Relaxed structures: P63/mmc BaAgSb(10-12) on R-3m RbTmS2(10-11)

2 cells of BaAgSb(10-12) on 4 of RbTmS2(10-11), with [1-210] along [2-31-1]; the film is strained by +1.0% and +0.5% in the plane and −0.3% along its normal. The learned potential PET-MAD placed the film on the substrate, for up to three pairs of terminations. DFT then relaxed up to 6 Å on each side of the interface, with the rest of the substrate held and the rest of the film rigid, and the same atoms of each slab alone.

The interface (32 Ag, 32 Ba, 24 Rb, 48 S, 32 Sb and 24 Tm atoms), relaxed in r2SCAN+rVV10:
192
Lattice="-5.9726 -7.6913 0 9.9543 -7.6913 0 0 0 60.48" pbc="T T F"
Rb -2.016 -10.581 7.478
Rb 5.947 -10.581 7.478
S -3.953 -8.271 8.47
S -0.028 -8.333 8.515
S 4.011 -8.271 8.47
S 7.935 -8.333 8.515
Tm 3.97 -14.675 9.587
Tm 1.979 -6.984 9.587
Tm -1.981 -6.928 9.627
Tm 5.983 -6.928 9.627
S 5.956 -12.823 10.301
S 3.965 -5.131 10.301
S 2.007 -12.882 10.364
S 0.016 -5.191 10.364
Rb 3.936 -10.38 11.035
Rb 1.945 -2.689 11.035
Rb 0.047 -10.399 11.062
Rb -1.944 -2.708 11.062
S -2.001 -7.892 12.086
S 2.003 -7.888 12.077
S 5.962 -7.892 12.086
S 0.012 -0.197 12.077
Tm -3.983 -6.158 12.924
Tm 0.003 -6.178 12.933
Tm 3.98 -6.158 12.924
Tm 7.967 -6.178 12.933
S 0 -12.247 13.891
S 3.982 -12.247 13.891
S -1.991 -4.556 13.891
S 1.991 -4.556 13.891
Rb -1.991 -9.753 14.676
Rb 1.991 -9.753 14.676
Rb 5.973 -9.753 14.676
Rb 0 -2.061 14.676
S -3.982 -7.258 15.462
S 0 -7.258 15.462
S 3.982 -7.258 15.462
S 7.963 -7.258 15.462
Tm 3.982 -13.341 16.381
Tm -1.991 -5.649 16.381
Tm 1.991 -5.649 16.381
Tm 5.973 -5.649 16.381
S 1.991 -11.732 17.3
S 5.973 -11.732 17.3
S 0 -4.041 17.3
S 3.982 -4.041 17.3
Rb 0 -9.237 18.086
Rb 3.982 -9.237 18.086
Rb 7.963 -9.237 18.086
Rb 1.991 -1.546 18.086
S 3.982 -14.434 18.871
S -1.991 -6.742 18.871
S 1.991 -6.742 18.871
S 5.973 -6.742 18.871
Tm 1.991 -12.825 19.79
Tm -3.982 -5.134 19.79
Tm 0 -5.134 19.79
Tm 3.982 -5.134 19.79
S 0 -11.217 20.71
S 3.982 -11.217 20.71
S -1.991 -3.526 20.71
S 1.991 -3.526 20.71
Rb -1.991 -8.722 21.495
Rb 1.991 -8.722 21.495
Rb 5.973 -8.722 21.495
Rb 0 -1.031 21.495
S -3.982 -6.227 22.281
S 0 -6.227 22.281
S 3.982 -6.227 22.281
S 7.963 -6.227 22.281
Tm 3.986 -12.329 23.174
Tm -1.956 -4.618 23.211
Tm 1.968 -4.609 23.215
Tm 5.965 -4.645 23.184
S 1.982 -10.673 24.089
S -1.97 -10.642 24.07
S 5.98 -10.634 24.058
S 0.003 -3.016 24.145
Rb 0.073 -8.167 25.015
Rb -4.028 -8.123 25.004
Rb 3.926 -8.137 24.975
Rb 8.085 -8.19 25.072
S 3.995 -13.328 25.72
S 2.013 -5.668 25.743
S 5.969 -5.684 25.678
S -1.995 -5.647 25.726
Tm 5.974 -11.639 26.429
Tm 2.015 -11.699 26.486
Tm 3.909 -3.934 26.47
Tm 0.078 -4.003 26.733
S 2.021 -2.422 27.443
S 3.962 -10.22 27.512
S -2.038 -2.649 27.679
S 0.007 -10.587 27.795
Rb 5.97 -7.851 28.105
Rb -1.329 -7.715 28.12
Ag 4.242 -10.633 30.028
Sb 0.566 -4.987 30.097
Ba -0.087 -1.484 30.105
Ag 7.272 -6.842 30.822
Ba -2.962 -4.892 30.838
Ba 0.23 -10.768 30.919
Sb -2.964 -8.303 30.984
Ba 3.209 -7.012 31.107
Sb 3.274 -12.877 31.257
Ag 2.605 -3.397 31.351
Sb 6.05 -9.125 31.507
Ag -0.397 -7.244 31.502
Ag -4.966 -6.805 32.973
Ag 7.726 -10.339 33.445
Sb 4.216 -4.625 33.408
Sb 1.216 -8.463 33.478
Ba 0.573 -4.824 33.923
Ba 4.089 -10.725 33.962
Ba 7.162 -6.806 34.079
Ba -2.367 -8.787 34.158
Ag 0.47 -10.972 34.489
Ag 3.47 -7.106 34.51
Sb -3.05 -5.154 34.462
Sb -0.048 -1.284 34.487
Sb 1.949 -12.08 36.563
Sb 4.935 -8.234 36.563
Ag -1.535 -6.311 36.563
Ag 1.451 -2.465 36.563
Ba 4.814 -14.293 37.079
Ba 7.8 -10.448 37.079
Ba 1.33 -8.525 37.079
Ba 4.316 -4.679 37.079
Ag 4.195 -10.738 37.594
Sb -2.276 -8.815 37.594
Ag 7.181 -6.893 37.594
Sb 0.711 -4.97 37.594
Sb 5.7 -11.901 39.656
Ag -0.77 -9.978 39.656
Sb 8.686 -8.056 39.656
Ag 2.216 -6.133 39.656
Ba 2.094 -12.192 40.171
Ba 5.081 -8.346 40.171
Ba -1.39 -6.423 40.171
Ba 1.597 -2.578 40.171
Sb 1.475 -8.637 40.686
Ag -4.995 -6.714 40.686
Sb 4.462 -4.791 40.686
Ag -2.009 -2.869 40.686
Ag 2.98 -9.8 42.748
Sb -3.49 -7.877 42.748
Ag 5.967 -5.954 42.748
Sb -0.504 -4.032 42.748
Ba 5.845 -12.014 43.263
Ba -0.625 -10.091 43.263
Ba 8.831 -8.168 43.263
Ba 2.361 -6.245 43.263
Sb 2.24 -12.304 43.778
Sb 5.226 -8.459 43.778
Ag -1.244 -6.536 43.778
Ag 1.742 -2.69 43.778
Ag 3.745 -13.467 45.84
Ag 6.731 -9.622 45.84
Sb 0.261 -7.699 45.84
Sb 3.247 -3.853 45.84
Ba 3.126 -9.912 46.355
Ba -3.345 -7.99 46.355
Ba 6.112 -6.067 46.355
Ba -0.358 -4.144 46.355
Sb 5.991 -12.126 46.871
Ag -0.48 -10.203 46.871
Sb 8.977 -8.28 46.871
Ag 2.507 -6.357 46.871
Sb 1.046 -11.383 48.945
Sb 4.032 -7.537 48.945
Ag -2.485 -5.578 48.921
Ag 0.501 -1.732 48.921
Ba 3.858 -13.558 49.378
Ba 6.845 -9.712 49.378
Ba 0.392 -7.802 49.451
Ba 3.379 -3.957 49.451
Ag 3.252 -10.013 50.022
Sb -3.269 -8.048 49.989
Ag 6.238 -6.167 50.022
Sb -0.282 -4.202 49.989
Ag -1.686 -9.272 52.003
Ag 1.3 -5.426 52.003
Sb 4.787 -11.195 52.116
Sb 7.774 -7.35 52.116
Ba -2.209 -5.792 52.453
Ba 0.777 -1.946 52.453
Ba 1.04 -11.38 52.626
Ba 4.026 -7.535 52.626
Ag 3.986 -13.654 52.706
Ag 6.973 -9.808 52.706
Sb 0.575 -7.941 52.936
Sb 3.561 -4.095 52.936

The strained slab of P63/mmc BaAgSb(10-12) alone (32 Ag, 32 Ba and 32 Sb atoms), relaxed in r2SCAN+rVV10:
96
Lattice="-5.9726 -7.6913 0 9.9543 -7.6913 0 0 0 35.84" pbc="T T F"
Sb -2.538 -8.575 6.703
Sb 0.448 -4.729 6.703
Ag 4.089 -10.618 6.863
Ag 7.075 -6.772 6.863
Ba -2.978 -5.154 6.985
Ba 0.008 -1.309 6.985
Ba 0.234 -10.719 7.214
Ba 3.22 -6.873 7.214
Sb 3.192 -13.003 7.53
Sb 6.179 -9.158 7.53
Ag -0.286 -7.24 7.634
Ag 2.701 -3.395 7.635
Ag 4.743 -14.2 9.602
Ag 7.73 -10.355 9.602
Sb 1.297 -8.463 9.66
Sb 4.284 -4.618 9.66
Ba -2.368 -8.708 10.184
Ba 0.618 -4.862 10.185
Ba 4.125 -10.649 10.251
Ba 7.111 -6.804 10.251
Ag 0.517 -10.938 10.707
Ag 3.503 -7.092 10.707
Sb -3.019 -5.128 10.684
Sb -0.033 -1.282 10.684
Sb 1.993 -12.079 12.767
Sb 4.979 -8.233 12.767
Ag -1.491 -6.31 12.767
Ag 1.495 -2.464 12.767
Ba 1.374 -8.524 13.282
Ba -5.096 -6.601 13.282
Ba 4.36 -4.678 13.282
Ba -2.11 -2.755 13.282
Ag 4.239 -10.737 13.797
Sb -2.232 -8.814 13.797
Ag 7.225 -6.892 13.797
Sb 0.755 -4.969 13.797
Sb 5.744 -11.9 15.859
Ag -0.727 -9.977 15.859
Sb 8.73 -8.054 15.859
Ag 2.26 -6.132 15.859
Ba 2.138 -12.191 16.374
Ba 5.125 -8.345 16.374
Ba -1.346 -6.422 16.374
Ba 1.641 -2.577 16.374
Sb 1.519 -8.636 16.89
Ag -4.951 -6.713 16.89
Sb 4.505 -4.79 16.89
Ag -1.965 -2.867 16.89
Ag 3.024 -9.799 18.951
Sb -3.446 -7.876 18.951
Ag 6.011 -5.953 18.951
Sb -0.46 -4.03 18.951
Ba 5.889 -12.012 19.466
Ba -0.581 -10.09 19.466
Ba 8.876 -8.167 19.466
Ba 2.405 -6.244 19.466
Sb 2.284 -12.303 19.982
Sb 5.27 -8.457 19.982
Ag -1.2 -6.535 19.982
Ag 1.786 -2.689 19.982
Ag 3.789 -13.466 22.043
Ag 6.775 -9.621 22.043
Sb 0.305 -7.698 22.043
Sb 3.291 -3.852 22.043
Ba 3.17 -9.911 22.559
Ba -3.301 -7.988 22.559
Ba 6.156 -6.066 22.559
Ba -0.314 -4.143 22.559
Sb 6.035 -12.125 23.074
Ag -0.436 -10.202 23.074
Sb 9.021 -8.279 23.074
Ag 2.551 -6.356 23.074
Sb 1.09 -11.382 25.148
Sb 4.077 -7.536 25.148
Ag -2.441 -5.577 25.124
Ag 0.545 -1.731 25.124
Ba 3.902 -13.556 25.581
Ba 6.889 -9.711 25.581
Ba 0.436 -7.801 25.655
Ba 3.423 -3.955 25.655
Ag 3.296 -10.012 26.226
Sb -3.225 -8.047 26.192
Ag 6.282 -6.166 26.226
Sb -0.238 -4.201 26.192
Ag -1.642 -9.271 28.206
Ag 1.344 -5.425 28.206
Sb 4.832 -11.194 28.319
Sb 7.818 -7.348 28.319
Ba -2.165 -5.79 28.656
Ba 0.821 -1.945 28.656
Ba 1.084 -11.379 28.829
Ba 4.07 -7.533 28.829
Ag 4.03 -13.653 28.91
Ag 7.016 -9.807 28.91
Sb 0.619 -7.939 29.139
Sb 3.605 -4.094 29.139
